Relaxed surfaces of RhAu8 (I4/mmm)

Miller indices refer to the conventional cell with roughly a = 8.7 Å, c = 4.2 Å. A slab's termination, or an adsorbate's site, needn't be the most stable one. Unless it was free, the lattice is the bulk crystal's, which may come from another functional.

A (301) slab (40 Au and 5 Rh atoms), relaxed in r2SCAN:
45
Lattice="8.6703 0 0 4.3251 7.5144 0 0 0 23.8243" pbc="T T F"
Au 7.201 0.855 7.131
Au 8.61 3.337 7.131
Au 4.333 5.814 7.131
Au 7.187 5.798 7.131
Au 1.457 0.843 7.172
Au 4.332 0.865 7.169
Au 2.911 3.323 7.169
Au 10.113 5.848 7.155
Rh 5.79 3.348 7.312
Rh 2.896 1.674 9.521
Au 10.117 4.149 9.543
Au 8.642 6.699 9.543
Au 8.689 1.643 9.562
Au 5.758 1.667 9.553
Au 4.317 4.158 9.553
Au 7.218 4.174 9.57
Au 5.759 6.711 9.562
Au 11.563 6.686 9.582
Rh 0 0 11.912
Au 2.868 0.019 11.877
Au 1.447 2.476 11.877
Au 4.31 2.492 11.894
Au 7.24 2.473 11.912
Au 5.755 5.041 11.912
Au 8.685 5.022 11.93
Au 11.548 5.038 11.947
Au 10.127 7.495 11.947
Au 1.432 0.828 14.242
Au 4.353 0.816 14.281
Au 7.237 0.803 14.263
Au 5.778 3.341 14.254
Au 2.878 3.366 14.281
Au 8.678 3.356 14.272
Au 7.238 5.847 14.272
Rh 10.1 5.84 14.303
Au 4.306 5.871 14.263
Rh 7.206 4.167 16.512
Au 2.882 1.666 16.669
Au 5.808 1.716 16.693
Au 8.663 1.7 16.694
Au 4.385 4.178 16.693
Au 10.085 4.191 16.655
Au 8.663 6.649 16.655
Au 5.795 6.66 16.694
Au 11.538 6.672 16.653

A (110) slab (24 Au and 3 Rh atoms), relaxed in r2SCAN:
27
Lattice="4.0825 0 0 2.0412 6.1379 0 0 0 30.6716" pbc="T T F"
Au 2.041 0 7.188
Au 4.082 2.008 7.199
Au 2.041 4.13 7.199
Rh 0 0 9.181
Au 2.041 2.013 9.195
Au 4.082 4.125 9.195
Au 2.041 0 11.206
Au 4.082 2.019 11.219
Au 2.041 4.119 11.219
Au 0 0 13.322
Au 2.041 2.034 13.302
Au 4.082 4.104 13.302
Rh 2.041 0 15.336
Au 4.082 2.009 15.336
Au 2.041 4.129 15.336
Au 0 0 17.349
Au 2.041 2.034 17.37
Au 4.082 4.104 17.37
Au 2.041 0 19.466
Au 4.082 2.019 19.453
Au 2.041 4.119 19.453
Rh 0 0 21.491
Au 2.041 2.013 21.476
Au 4.082 4.125 21.476
Au 2.041 0 23.484
Au 4.082 2.008 23.472
Au 2.041 4.13 23.472

A (411) slab (48 Au and 6 Rh atoms), relaxed in r2SCAN:
54
Lattice="8.6703 0 0 1.4618 9.4804 0 0 0 24.9321" pbc="T T F"
Au 1.443 2.008 7.389
Au 4.366 2.025 7.42
Au 7.235 2.014 7.383
Au 4.32 9.13 7.693
Au 7.282 9.153 7.75
Rh 1.486 9.191 7.93
Au 5.807 6.848 8.306
Au 2.886 6.862 8.281
Au 8.711 6.86 8.275
Au 7.222 4.496 8.839
Au 4.363 4.51 8.929
Au 1.467 4.534 8.964
Rh 5.806 2.189 9.748
Au 2.923 2.24 9.788
Au 8.651 2.185 9.769
Au 5.807 9.243 10.244
Au 2.92 9.206 10.27
Au 8.675 9.23 10.266
Au 1.446 6.762 10.881
Au 4.338 6.752 10.854
Au 7.254 6.763 10.875
Au 5.773 4.387 11.507
Rh 2.911 4.417 11.567
Au 8.702 4.419 11.559
Au 1.471 2.011 12.204
Au 4.356 2.015 12.188
Au 7.211 1.996 12.203
Au 1.453 9.002 12.728
Au 4.383 9.017 12.729
Au 7.238 8.998 12.744
Au 2.892 6.594 13.373
Au 5.821 6.626 13.425
Rh 8.683 6.596 13.365
Au 1.477 4.251 14.051
Au 4.34 4.25 14.057
Au 7.256 4.261 14.078
Au 2.919 1.783 14.666
Au 5.787 1.77 14.688
Au 8.674 1.807 14.662
Au 8.671 8.773 15.144
Au 2.942 8.828 15.163
Rh 5.788 8.824 15.184
Au 1.457 6.479 15.968
Au 7.231 6.503 16.003
Au 4.371 6.517 16.094
Au 5.787 4.165 16.626
Au 2.883 4.153 16.658
Au 8.708 4.151 16.651
Rh 1.437 1.822 17.002
Au 4.312 1.86 17.182
Au 7.274 1.882 17.239
Au 1.48 9.005 17.543
Au 4.359 8.999 17.549
Au 7.228 8.988 17.512

A (100) slab (24 Au and 3 Rh atoms), relaxed in r2SCAN:
27
Lattice="4.0825 0 0 0 8.6803 0 0 0 25.9648" pbc="T T F"
Au 0 2.977 7.238
Au 0 5.703 7.238
Au 0 0 7.361
Au 2.041 1.51 8.512
Au 2.041 7.17 8.512
Rh 2.041 4.34 8.616
Au 0 2.912 10.067
Au 0 5.769 10.067
Au 0 0 10.171
Au 2.041 1.43 11.543
Au 2.041 4.34 11.516
Au 2.041 7.25 11.543
Rh 0 0 12.982
Au 0 2.863 12.982
Au 0 5.818 12.982
Au 2.041 1.43 14.422
Au 2.041 4.34 14.448
Au 2.041 7.25 14.422
Au 0 0 15.794
Au 0 2.912 15.898
Au 0 5.769 15.898
Rh 2.041 4.34 17.349
Au 2.041 1.51 17.453
Au 2.041 7.17 17.453
Au 0 0 18.603
Au 0 2.977 18.727
Au 0 5.703 18.727
